Relaxed point defects in NbBiO5 (Cc)

Each is one defect in a periodic cell, named by the atoms that it adds and removes. Nearby atoms may have rearranged, and its site needn't be the most stable one. Unless it was free, the lattice is the bulk crystal's, which may come from another functional.

One interstitial Cu atom (Bi10CuNb10O50, net moment 1 μB), relaxed in r2SCAN with the lattice free:
71
Lattice="-8.061 2.4672 5.4022 6.7066 7.5132 0.0549 8.1372 22.5089 -5.4278" pbc="T T T"
O 13.509 27.965 -5.029
Bi 12.473 26.379 -4.215
O 7.891 23.024 -4.131
Nb 9.616 23.713 -4.107
O 11.501 24.636 -3.372
O 11.59 29.5 -3.43
O 8.926 20.192 -2.768
O 8.981 25.196 -2.772
O 6.124 14.873 -2.554
O 6.048 19.499 -2.36
O 6.032 24.5 -2.325
O 3.254 20.256 -2.155
O 3.235 15.262 -2.132
O 3.18 10.24 -1.987
Bi 5.145 21.169 -1.553
O 7.061 11.978 -1.456
O 7.172 16.962 -1.513
Bi 5.209 26.244 -1.524
Bi 5.089 11.119 -1.416
Nb 2.134 13.764 -1.351
Bi 5.045 16.224 -1.422
Nb 2.16 18.735 -1.373
O 7.133 21.943 -1.388
Nb 2.255 23.793 -1.358
O 7.182 26.991 -1.392
Nb 2.181 8.737 -1.246
O 4.102 22.862 -0.876
O 4.198 12.945 -0.715
O 4.162 17.997 -0.666
O 4.15 27.937 -0.703
O 4.148 7.914 -0.644
O 1.524 2.334 -0.122
O 1.543 7.259 -0.087
O 1.629 12.281 -0.093
O 1.631 17.265 -0.117
O 1.616 22.244 -0.07
O 5.394 25.393 0.324
O 5.385 15.447 0.415
O 5.266 20.562 0.394
O 5.31 10.455 0.469
O 2.537 24.716 0.521
O 2.48 4.731 0.588
O 2.638 14.691 0.568
O 2.522 9.666 0.661
O 2.52 19.663 0.656
O -0.258 10.57 1.232
Bi 4.477 13.758 1.223
Bi 4.587 23.451 1.221
O -0.275 5.462 1.289
Bi 4.477 8.734 1.291
O 0.016 15.394 1.333
Bi 4.461 18.839 1.264
O -0.295 20.395 1.295
Nb 1.387 6.237 1.433
Nb 1.46 11.217 1.389
Nb 1.61 16.207 1.39
Nb 1.494 21.215 1.39
Cu -0.89 18.692 1.934
O 3.44 12.048 2.029
O 3.535 17.042 2.056
O 3.312 21.823 2.141
O 0.853 7.71 2.605
O 0.895 12.71 2.622
O 0.975 17.71 2.644
O -2.063 6.949 3.061
O -2.032 11.941 3.118
O -4.874 2.791 3.279
O -4.802 7.766 3.317
Bi -2.885 8.657 3.916
Nb -5.979 6.279 4.029
O -0.922 9.396 4.017
